Relaxed structures: amorphous Al0.6Si0.4O1.03N0.44 on 4H-SiC

The learned potential PET-MAD made the insulator by melting and quenching. DFT then relaxed each cell, the stacks only partly.

A periodic stack with two interfaces, and hydrogen caps where the channel is cut (Al28C120H24N24O56Si139), relaxed in r2SCAN:
391
Lattice="9.2284 5.328 0 -9.2284 5.328 0 0 0 45.3658" pbc="T T T"
Si -1.58 2.687 0.035
Si -6.162 5.357 0.035
Si 3.105 5.356 0.012
Si -4.587 2.685 0.118
Si -3.094 5.369 0.067
C -0.026 1.766 0.584
C 3.036 1.809 0.612
C 4.61 4.438 0.626
C 1.542 4.477 0.572
C 7.713 4.457 0.564
C -3.086 7.131 0.649
C 0.031 7.128 0.584
C 3.097 7.115 0.63
C 6.15 7.088 0.636
C -7.671 4.442 0.655
C -4.618 4.458 0.664
C -1.548 4.469 0.665
Si -0.004 1.768 2.495
Si 3.064 1.785 2.506
Si -4.615 4.443 2.543
Si -1.539 4.45 2.527
Si 1.54 4.447 2.492
Si 4.612 4.434 2.511
Si 7.698 4.444 2.483
Si -3.076 7.108 2.521
Si 0.009 7.106 2.487
Si 3.077 7.104 2.527
Si 6.156 7.096 2.526
Si 1.539 9.766 2.519
C -1.538 0.888 3.142
C 1.538 0.888 3.142
C -6.152 3.552 3.142
C -3.076 3.552 3.142
C 0 3.552 3.142
C 3.076 3.552 3.142
C 6.152 3.552 3.142
C -4.614 6.216 3.142
C -1.538 6.216 3.142
C 1.538 6.216 3.142
C 4.614 6.216 3.142
C 0 8.88 3.142
Si -1.538 0.888 5.036
Si 1.538 0.888 5.036
Si -6.152 3.552 5.036
Si -3.076 3.552 5.036
Si 0 3.552 5.036
Si 3.076 3.552 5.036
Si 6.152 3.552 5.036
Si -4.614 6.216 5.036
Si -1.538 6.216 5.036
Si 1.538 6.216 5.036
Si 4.614 6.216 5.036
Si 0 8.88 5.036
C -3.076 1.776 5.666
C 0 1.776 5.666
C 3.076 1.776 5.666
C -7.69 4.44 5.666
C -4.614 4.44 5.666
C -1.538 4.44 5.666
C 1.538 4.44 5.666
C 4.614 4.44 5.666
C 7.69 4.44 5.666
C -3.076 7.104 5.666
C 0 7.104 5.666
C 3.076 7.104 5.666
Si -3.076 1.776 7.554
Si 0 1.776 7.554
Si 3.076 1.776 7.554
Si -7.69 4.44 7.554
Si -4.614 4.44 7.554
Si -1.538 4.44 7.554
Si 1.538 4.44 7.554
Si 4.614 4.44 7.554
Si 7.69 4.44 7.554
Si -3.076 7.104 7.554
Si 0 7.104 7.554
Si 3.076 7.104 7.554
C 0 0 8.178
C -4.614 2.664 8.178
C -1.538 2.664 8.178
C 1.538 2.664 8.178
C 4.614 2.664 8.178
C -6.152 5.328 8.178
C -3.076 5.328 8.178
C 0 5.328 8.178
C 3.076 5.328 8.178
C 6.152 5.328 8.178
C -1.538 7.992 8.178
C 1.538 7.992 8.178
Si 0 0 10.071
Si -4.614 2.664 10.071
Si -1.538 2.664 10.071
Si 1.538 2.664 10.071
Si 4.614 2.664 10.071
Si -6.152 5.328 10.071
Si -3.076 5.328 10.071
Si 0 5.328 10.071
Si 3.076 5.328 10.071
Si 6.152 5.328 10.071
Si -1.538 7.992 10.071
Si 1.538 7.992 10.071
C -3.076 1.776 10.702
C 0 1.776 10.702
C 3.076 1.776 10.702
C -7.69 4.44 10.702
C -4.614 4.44 10.702
C -1.538 4.44 10.702
C 1.538 4.44 10.702
C 4.614 4.44 10.702
C 7.69 4.44 10.702
C -3.076 7.104 10.702
C 0 7.104 10.702
C 3.076 7.104 10.702
H -3.076 1.776 11.772
H 0 1.776 11.772
H 3.076 1.776 11.772
H -7.69 4.44 11.772
H -4.614 4.44 11.772
H -1.538 4.44 11.772
H 1.538 4.44 11.772
H 4.614 4.44 11.772
H 7.69 4.44 11.772
H -3.076 7.104 11.772
H 0 7.104 11.772
H 3.076 7.104 11.772
H -3.076 1.776 15.632
H 0 1.776 15.632
H 3.076 1.776 15.632
H -7.69 4.44 15.632
H -4.614 4.44 15.632
H -1.538 4.44 15.632
H 1.538 4.44 15.632
H 4.614 4.44 15.632
H 7.69 4.44 15.632
H -3.076 7.104 15.632
H 0 7.104 15.632
H 3.076 7.104 15.632
C -3.076 1.776 16.702
C 0 1.776 16.702
C 3.076 1.776 16.702
C -7.69 4.44 16.702
C -4.614 4.44 16.702
C -1.538 4.44 16.702
C 1.538 4.44 16.702
C 4.614 4.44 16.702
C 7.69 4.44 16.702
C -3.076 7.104 16.702
C 0 7.104 16.702
C 3.076 7.104 16.702
Si 0 0 17.333
Si -4.614 2.664 17.333
Si -1.538 2.664 17.333
Si 1.538 2.664 17.333
Si 4.614 2.664 17.333
Si -6.152 5.328 17.333
Si -3.076 5.328 17.333
Si 0 5.328 17.333
Si 3.076 5.328 17.333
Si 6.152 5.328 17.333
Si -1.538 7.992 17.333
Si 1.538 7.992 17.333
C 0 0 19.227
C -4.614 2.664 19.227
C -1.538 2.664 19.227
C 1.538 2.664 19.227
C 4.614 2.664 19.227
C -6.152 5.328 19.227
C -3.076 5.328 19.227
C 0 5.328 19.227
C 3.076 5.328 19.227
C 6.152 5.328 19.227
C -1.538 7.992 19.227
C 1.538 7.992 19.227
Si -3.076 1.776 19.85
Si 0 1.776 19.85
Si 3.076 1.776 19.85
Si -7.69 4.44 19.85
Si -4.614 4.44 19.85
Si -1.538 4.44 19.85
Si 1.538 4.44 19.85
Si 4.614 4.44 19.85
Si 7.69 4.44 19.85
Si -3.076 7.104 19.85
Si 0 7.104 19.85
Si 3.076 7.104 19.85
C -3.076 1.776 21.738
C 0 1.776 21.738
C 3.076 1.776 21.738
C -7.69 4.44 21.738
C -4.614 4.44 21.738
C -1.538 4.44 21.738
C 1.538 4.44 21.738
C 4.614 4.44 21.738
C 7.69 4.44 21.738
C -3.076 7.104 21.738
C 0 7.104 21.738
C 3.076 7.104 21.738
Si -1.538 0.888 22.369
Si 1.538 0.888 22.369
Si -6.152 3.552 22.369
Si -3.076 3.552 22.369
Si 0 3.552 22.369
Si 3.076 3.552 22.369
Si 6.152 3.552 22.369
Si -4.614 6.216 22.369
Si -1.538 6.216 22.369
Si 1.538 6.216 22.369
Si 4.614 6.216 22.369
Si 0 8.88 22.369
C -1.538 0.888 24.262
C 1.538 0.888 24.262
C -6.152 3.552 24.262
C -3.076 3.552 24.262
C 0 3.552 24.262
C 3.076 3.552 24.262
C 6.152 3.552 24.262
C -4.614 6.216 24.262
C -1.538 6.216 24.262
C 1.538 6.216 24.262
C 4.614 6.216 24.262
C 0 8.88 24.262
Si 7.687 4.439 24.829
Si -3.062 1.78 24.902
Si 0.001 1.797 24.922
Si -4.617 4.427 24.902
Si -1.54 4.443 24.931
Si 1.53 4.429 24.942
Si 4.615 4.441 24.859
Si -6.152 7.092 24.905
Si -3.063 7.091 24.871
Si -0.004 7.093 24.885
Si 3.077 7.105 24.892
Si 1.532 9.759 24.88
C 4.621 4.431 26.716
C 7.689 4.44 26.671
C -3.036 7.08 26.742
C -3.04 1.764 26.807
C 0.012 1.824 26.833
C -4.628 4.384 26.789
C -1.552 4.457 26.843
C -6.121 7.057 26.806
C -0.008 7.08 26.786
C 3.07 7.086 26.782
C 1.494 9.732 26.752
C 1.527 4.411 26.926
Si -0.031 0.031 27.302
Si 6.176 5.292 27.294
Si -4.559 7.986 27.296
Si -1.524 8.031 27.304
Si -6.193 5.233 27.432
Si 3.103 5.305 27.419
Si 4.625 7.931 27.385
Si 1.521 7.955 27.394
Si 1.601 2.587 27.516
Si -3.129 5.317 27.47
Si -0.034 5.346 27.497
Si -1.544 2.718 27.599
O 8.877 5.49 28.89
O -4.258 8.029 28.877
O 6.267 5.183 28.997
O 3.342 5.322 29.005
O 1.417 7.834 29.038
O -1.326 8.35 28.973
N -6.456 5.089 29.105
O 4.758 7.73 29.068
O 1.755 2.371 29.193
N -3.41 5.333 29.174
O -0.112 5.526 29.235
N -1.673 3.006 29.312
Si 7.836 4.613 29.78
Al 4.734 5.958 29.79
Si -3.863 6.814 29.905
Al -3.393 3.606 30.023
Si -6.69 6.463 30.087
Al -0.128 7.378 30.123
Al -0.45 3.986 30.223
Al 2.027 9.157 30.295
O 0.235 9.166 30.643
O -5.247 6.866 30.747
O -2.643 7.315 30.783
N 7.584 5.217 31.316
N -7.449 5.805 31.419
N 4.705 5.956 31.56
N 2.432 7.885 31.64
N -4.097 3.441 31.734
Al 0.105 10.554 31.839
O -0.129 3.898 31.886
N -0.344 7.034 31.997
Si 4.056 7.436 32.159
Al 6.176 5.314 32.397
Al -2.149 7.134 32.411
Si 1.19 7.279 32.653
O -3.179 8.709 32.986
Al -3.949 4.509 33.226
O 1.599 5.782 33.237
Al -6.821 5.951 33.168
O -3.155 6.026 33.239
Al 0.3 4.562 33.437
O -5.719 7.335 33.378
Si 4.591 3.083 33.618
N -8.719 5.582 33.63
O 6.674 6.253 33.821
O -5.709 4.65 33.86
N 3.852 7.11 33.899
O 1.21 8.144 34.127
O 4.209 4.375 34.413
Al -0.922 1.072 34.484
O -3.067 3.442 34.53
O 1.545 3.786 34.549
Al 2.834 5.466 34.497
O -0.916 5.013 34.647
Al 5.389 7.142 34.946
Al 3.027 8.509 34.852
Al 0.534 9.587 34.874
Si -1.725 3.871 35.436
N -0.59 2.536 35.532
O 8.277 4.896 35.618
O 2.029 1.376 35.659
Si 1.135 2.813 35.804
O 1.908 9.537 36.011
O 2.417 5.883 36.172
O 4.117 7.996 36.243
O 6.049 6.237 36.319
O -2.95 8.777 36.443
Si 6.917 4.943 36.549
O -5.01 5.247 36.74
Si -6.62 5.552 36.685
O -2.529 4.285 36.846
N 1.681 3.361 37.313
Si 2.179 4.969 37.531
Si -3.916 4.467 37.674
Al 3.594 7.195 37.731
Al -2.418 8.358 38.028
O 7.46 4.832 38.113
O 0.829 5.665 38.21
O -7.031 5.845 38.181
N 3.571 5.447 38.447
O 2.047 7.987 38.628
Al 1.688 2.104 38.736
O -4.412 3.141 38.665
N -1.083 7.369 38.827
O -3.629 5.639 38.873
Si 0.634 7.033 38.999
O -1.454 4.104 39.347
N 0.063 1.667 39.447
O 3.209 2.652 39.546
N -3.451 8.368 39.54
Al -1.916 5.713 39.627
Al 8.052 5.653 39.617
Al 4.193 4.224 39.689
Al -4.608 6.918 39.865
Si -0.942 2.805 40.122
O -2.334 1.712 40.186
Al -3.912 2.578 40.352
Si -1.885 8.145 40.397
Al 2.175 8.307 40.492
O 0.904 7.114 40.59
O -1.215 9.575 40.673
N -1.968 6.669 41.19
O 3.697 7.584 41.165
O 4.404 4.764 41.305
O -7.381 4.415 41.39
O -4.873 6.225 41.401
O -0.29 3.408 41.488
O -3.318 3.714 41.511
Al 4.674 4.346 42.926
Al -1.56 6.351 42.899
Al 3.327 7.185 42.912
Si -7.465 4.485 43
Si -4.818 6.322 42.981
Si -0.196 3.613 43.07
Si -3.141 3.671 43.083
N -0.207 5.249 43.578
N -3.27 5.366 43.622
N -4.693 7.928 43.617
N 1.94 8.182 43.609
O -4.44 2.742 43.74
O 1.113 2.848 43.708
N -1.708 2.919 43.671
O -8.839 5.141 43.679
O 5.996 5.202 43.711
N -6.129 5.415 43.662
O 3.332 5.535 43.69
O -1.545 7.85 43.749
Si 1.476 2.698 45.325
Si -9.173 5.302 45.299
Si 6.153 5.306 45.313
Si -0.022 5.362 45.304
Si -1.53 8.002 45.345
Si 1.589 8.021 45.307
Si 4.595 2.666 45.351

A periodic stack with two interfaces, and hydrogen caps where the channel is cut (Al28C120H24N24O56Si139), relaxed in r2SCAN:
391
Lattice="9.2284 5.328 0 -9.2284 5.328 0 0 0 45.8371" pbc="T T T"
Si -3.054 5.335 0.011
Si 6.181 5.265 -0.003
Si -4.604 2.712 0.132
Si -6.162 5.343 0.071
Si -1.491 8.014 0.102
Si 1.526 7.979 0.074
C -1.516 4.402 0.535
C 1.56 4.475 0.54
C 0.023 1.78 0.628
C 3.079 1.789 0.643
C 4.629 4.412 0.574
C -3.038 7.105 0.62
C 6.168 7.072 0.567
C -1.504 9.782 0.642
C 1.535 9.759 0.638
C -4.586 4.482 0.682
C 0.004 7.096 0.69
C 3.089 7.123 0.66
Si 0.003 1.777 2.503
Si 3.074 1.782 2.515
Si -1.529 4.427 2.48
Si 1.541 4.448 2.472
Si 4.614 4.432 2.491
Si 7.699 4.445 2.527
Si -4.608 4.452 2.545
Si -3.07 7.101 2.519
Si 0 7.097 2.546
Si 3.074 7.104 2.532
Si 6.162 7.093 2.502
Si 1.532 9.768 2.522
C -1.538 0.888 3.142
C 1.538 0.888 3.142
C -6.152 3.552 3.142
C -3.076 3.552 3.142
C 0 3.552 3.142
C 3.076 3.552 3.142
C 6.152 3.552 3.142
C -4.614 6.216 3.142
C -1.538 6.216 3.142
C 1.538 6.216 3.142
C 4.614 6.216 3.142
C 0 8.88 3.142
Si -1.538 0.888 5.036
Si 1.538 0.888 5.036
Si -6.152 3.552 5.036
Si -3.076 3.552 5.036
Si 0 3.552 5.036
Si 3.076 3.552 5.036
Si 6.152 3.552 5.036
Si -4.614 6.216 5.036
Si -1.538 6.216 5.036
Si 1.538 6.216 5.036
Si 4.614 6.216 5.036
Si 0 8.88 5.036
C -3.076 1.776 5.666
C 0 1.776 5.666
C 3.076 1.776 5.666
C -7.69 4.44 5.666
C -4.614 4.44 5.666
C -1.538 4.44 5.666
C 1.538 4.44 5.666
C 4.614 4.44 5.666
C 7.69 4.44 5.666
C -3.076 7.104 5.666
C 0 7.104 5.666
C 3.076 7.104 5.666
Si -3.076 1.776 7.554
Si 0 1.776 7.554
Si 3.076 1.776 7.554
Si -7.69 4.44 7.554
Si -4.614 4.44 7.554
Si -1.538 4.44 7.554
Si 1.538 4.44 7.554
Si 4.614 4.44 7.554
Si 7.69 4.44 7.554
Si -3.076 7.104 7.554
Si 0 7.104 7.554
Si 3.076 7.104 7.554
C 0 0 8.178
C -4.614 2.664 8.178
C -1.538 2.664 8.178
C 1.538 2.664 8.178
C 4.614 2.664 8.178
C -6.152 5.328 8.178
C -3.076 5.328 8.178
C 0 5.328 8.178
C 3.076 5.328 8.178
C 6.152 5.328 8.178
C -1.538 7.992 8.178
C 1.538 7.992 8.178
Si 0 0 10.071
Si -4.614 2.664 10.071
Si -1.538 2.664 10.071
Si 1.538 2.664 10.071
Si 4.614 2.664 10.071
Si -6.152 5.328 10.071
Si -3.076 5.328 10.071
Si 0 5.328 10.071
Si 3.076 5.328 10.071
Si 6.152 5.328 10.071
Si -1.538 7.992 10.071
Si 1.538 7.992 10.071
C -3.076 1.776 10.702
C 0 1.776 10.702
C 3.076 1.776 10.702
C -7.69 4.44 10.702
C -4.614 4.44 10.702
C -1.538 4.44 10.702
C 1.538 4.44 10.702
C 4.614 4.44 10.702
C 7.69 4.44 10.702
C -3.076 7.104 10.702
C 0 7.104 10.702
C 3.076 7.104 10.702
H -3.076 1.776 11.772
H 0 1.776 11.772
H 3.076 1.776 11.772
H -7.69 4.44 11.772
H -4.614 4.44 11.772
H -1.538 4.44 11.772
H 1.538 4.44 11.772
H 4.614 4.44 11.772
H 7.69 4.44 11.772
H -3.076 7.104 11.772
H 0 7.104 11.772
H 3.076 7.104 11.772
H -3.076 1.776 15.632
H 0 1.776 15.632
H 3.076 1.776 15.632
H -7.69 4.44 15.632
H -4.614 4.44 15.632
H -1.538 4.44 15.632
H 1.538 4.44 15.632
H 4.614 4.44 15.632
H 7.69 4.44 15.632
H -3.076 7.104 15.632
H 0 7.104 15.632
H 3.076 7.104 15.632
C -3.076 1.776 16.702
C 0 1.776 16.702
C 3.076 1.776 16.702
C -7.69 4.44 16.702
C -4.614 4.44 16.702
C -1.538 4.44 16.702
C 1.538 4.44 16.702
C 4.614 4.44 16.702
C 7.69 4.44 16.702
C -3.076 7.104 16.702
C 0 7.104 16.702
C 3.076 7.104 16.702
Si 0 0 17.333
Si -4.614 2.664 17.333
Si -1.538 2.664 17.333
Si 1.538 2.664 17.333
Si 4.614 2.664 17.333
Si -6.152 5.328 17.333
Si -3.076 5.328 17.333
Si 0 5.328 17.333
Si 3.076 5.328 17.333
Si 6.152 5.328 17.333
Si -1.538 7.992 17.333
Si 1.538 7.992 17.333
C 0 0 19.227
C -4.614 2.664 19.227
C -1.538 2.664 19.227
C 1.538 2.664 19.227
C 4.614 2.664 19.227
C -6.152 5.328 19.227
C -3.076 5.328 19.227
C 0 5.328 19.227
C 3.076 5.328 19.227
C 6.152 5.328 19.227
C -1.538 7.992 19.227
C 1.538 7.992 19.227
Si -3.076 1.776 19.85
Si 0 1.776 19.85
Si 3.076 1.776 19.85
Si -7.69 4.44 19.85
Si -4.614 4.44 19.85
Si -1.538 4.44 19.85
Si 1.538 4.44 19.85
Si 4.614 4.44 19.85
Si 7.69 4.44 19.85
Si -3.076 7.104 19.85
Si 0 7.104 19.85
Si 3.076 7.104 19.85
C -3.076 1.776 21.738
C 0 1.776 21.738
C 3.076 1.776 21.738
C -7.69 4.44 21.738
C -4.614 4.44 21.738
C -1.538 4.44 21.738
C 1.538 4.44 21.738
C 4.614 4.44 21.738
C 7.69 4.44 21.738
C -3.076 7.104 21.738
C 0 7.104 21.738
C 3.076 7.104 21.738
Si -1.538 0.888 22.369
Si 1.538 0.888 22.369
Si -6.152 3.552 22.369
Si -3.076 3.552 22.369
Si 0 3.552 22.369
Si 3.076 3.552 22.369
Si 6.152 3.552 22.369
Si -4.614 6.216 22.369
Si -1.538 6.216 22.369
Si 1.538 6.216 22.369
Si 4.614 6.216 22.369
Si 0 8.88 22.369
C -1.538 0.888 24.262
C 1.538 0.888 24.262
C -6.152 3.552 24.262
C -3.076 3.552 24.262
C 0 3.552 24.262
C 3.076 3.552 24.262
C 6.152 3.552 24.262
C -4.614 6.216 24.262
C -1.538 6.216 24.262
C 1.538 6.216 24.262
C 4.614 6.216 24.262
C 0 8.88 24.262
Si 0.016 1.769 24.94
Si 3.064 1.78 24.897
Si -4.626 4.445 24.883
Si -1.543 4.428 24.871
Si 1.529 4.439 24.901
Si 4.609 4.442 24.889
Si -3.076 7.106 24.865
Si 0.004 7.107 24.902
Si 3.073 7.113 24.887
Si 6.151 7.101 24.893
Si -1.54 9.763 24.918
Si 1.535 9.755 24.883
C -1.575 4.401 26.74
C -3.083 7.102 26.719
C 1.52 9.727 26.738
C 3.051 1.797 26.776
C 4.585 4.441 26.777
C -4.662 4.463 26.773
C 1.504 4.463 26.817
C -0.006 7.104 26.819
C 3.072 7.131 26.763
C 6.138 7.095 26.777
C 0.033 1.755 26.873
C -1.558 9.752 26.856
Si -3.117 5.324 27.305
Si -0.081 5.317 27.332
Si -1.544 2.617 27.433
Si -4.615 2.691 27.38
Si 6.113 5.327 27.399
Si -6.229 5.354 27.366
Si 3.061 5.376 27.357
Si -4.617 7.968 27.358
Si -1.57 7.954 27.421
Si 1.551 7.99 27.486
Si 0.028 10.594 27.463
Si 1.573 2.712 27.551
O -3.025 5.402 28.938
O -1.501 2.559 29.029
O -4.567 2.79 28.984
O 6.042 5.342 29.037
O -6.558 5.422 28.966
O 3.016 5.544 28.99
O -4.567 7.908 28.956
O -0.4 5.312 29.054
O -1.607 7.656 29.071
O 0.219 10.302 29.071
N 1.727 3.002 29.301
N 1.699 8.035 29.277
Si -1.804 6.157 29.683
Si -7.577 4.424 29.897
Si 2.385 6.606 30.109
Al 3.647 3.137 30.207
Al 0.601 4.278 30.204
Si -4.731 3.016 30.593
Si 6.061 5.046 30.606
Al 1.289 1.819 30.74
Al -1.789 2.288 30.726
O -5.929 4.146 30.843
O 1.401 5.639 30.935
O 3.66 7.002 31.041
O 4.83 4.179 31.075
O -1.95 5.943 31.237
O 3.006 1.944 31.344
N -0.105 2.977 31.346
N -3.24 3.247 31.284
N -8.035 5.373 31.446
N 7.293 5.808 31.365
Al -6.074 5.576 31.909
Al -2.943 4.784 32.173
Al 8.707 5.501 32.538
N -4.602 5.302 32.894
Al -0.132 3.265 33.163
O -1.556 4.465 33.521
O -0.674 1.664 33.739
O 1.501 3.395 33.739
O -0.758 9.692 33.838
Si -4.499 4.984 34.518
O -3.702 3.527 34.746
O -0.725 6.598 34.745
Si -1.812 5.435 34.861
O -3.311 6.023 35
Si 2.341 3.825 35.053
N 4.005 4.419 35.273
Si -0.301 9.289 35.344
Al -1.197 1.229 35.39
O -5.822 4.885 35.448
N 1.731 5.444 35.369
N 1.015 8.241 35.471
O 3.708 7.337 35.644
N 6.265 6.326 35.721
Si -3.892 2.367 35.844
Si 0.572 6.604 35.758
O 0.275 0.174 35.895
Al 5.766 4.524 35.899
Al 2.619 8.781 36.035
Si 3.243 5.729 36.102
O 2.128 2.598 36.158
O -1.489 4.756 36.284
N -1.717 9.076 36.29
O -0.636 2.274 36.802
Al 0.988 1.531 36.865
O -3.857 3.123 37.322
N 0.257 6.372 37.475
O 5.457 3.861 37.594
Si -1.295 5.688 37.663
N 3.228 5.776 37.76
O -2.42 6.865 37.77
Si -2.289 8.49 37.811
O 2.409 8.662 37.789
Al -1.362 2.637 38.348
Al 1.894 6.871 38.438
Si -3.801 4.163 38.581
N 1.444 1.005 38.671
N -2.063 4.36 38.688
Al 4.221 4.575 38.725
Al -5.914 6.881 38.803
Al -7.592 4.446 38.901
N -4.857 5.433 38.951
O 3.466 3.123 39.316
N -1.279 1.157 39.512
O 0.072 3.275 39.55
O 0.669 8.346 39.511
N -1.831 8.916 39.495
N 5.31 5.534 39.847
O -4.215 3.238 39.946
Si 0.3 1.678 39.99
O -0.813 6.267 39.955
Si 6.924 5.202 40.084
O 2.619 6.878 40.124
Al -1.043 4.581 40.241
Si -0.718 7.83 40.313
O -6.957 4.534 40.524
Al -5.212 4.609 40.621
Al 4.423 6.952 40.559
Al 1.783 8.185 41.116
O 0.62 1.554 41.566
O -1.715 4.239 41.736
O 7.337 5.149 41.821
N 0.046 7.882 41.903
O -4.684 5.391 42.114
O -2.834 7.731 42.14
O 5.239 6.711 42.235
N 3.215 8.238 42.19
Al 6.772 6.488 42.982
Al -3.836 6.656 43.024
Al -2.228 9.105 42.965
Al 0.375 1.666 43.301
Al -5.411 4.2 43.262
Al 3.829 6.934 43.261
Al -1.521 4.395 43.396
Si 0.018 7.232 43.47
N -1.432 2.514 43.918
N -0.232 5.613 44.025
O -3.022 5.318 44.142
O 0.027 0.149 44.165
O 1.496 2.626 44.186
O 6.377 5.129 44.153
O 3.28 5.592 44.18
O -4.5 7.759 44.206
O -1.277 8.137 44.24
O -4.653 2.88 44.332
O -6.164 5.302 44.306
O 1.34 7.817 44.279
Si -1.498 2.59 45.732
Si 0.008 5.372 45.747
Si 1.561 2.678 45.798
Si -9.19 5.349 45.799
Si 3.12 5.364 45.779
Si -4.609 7.944 45.803
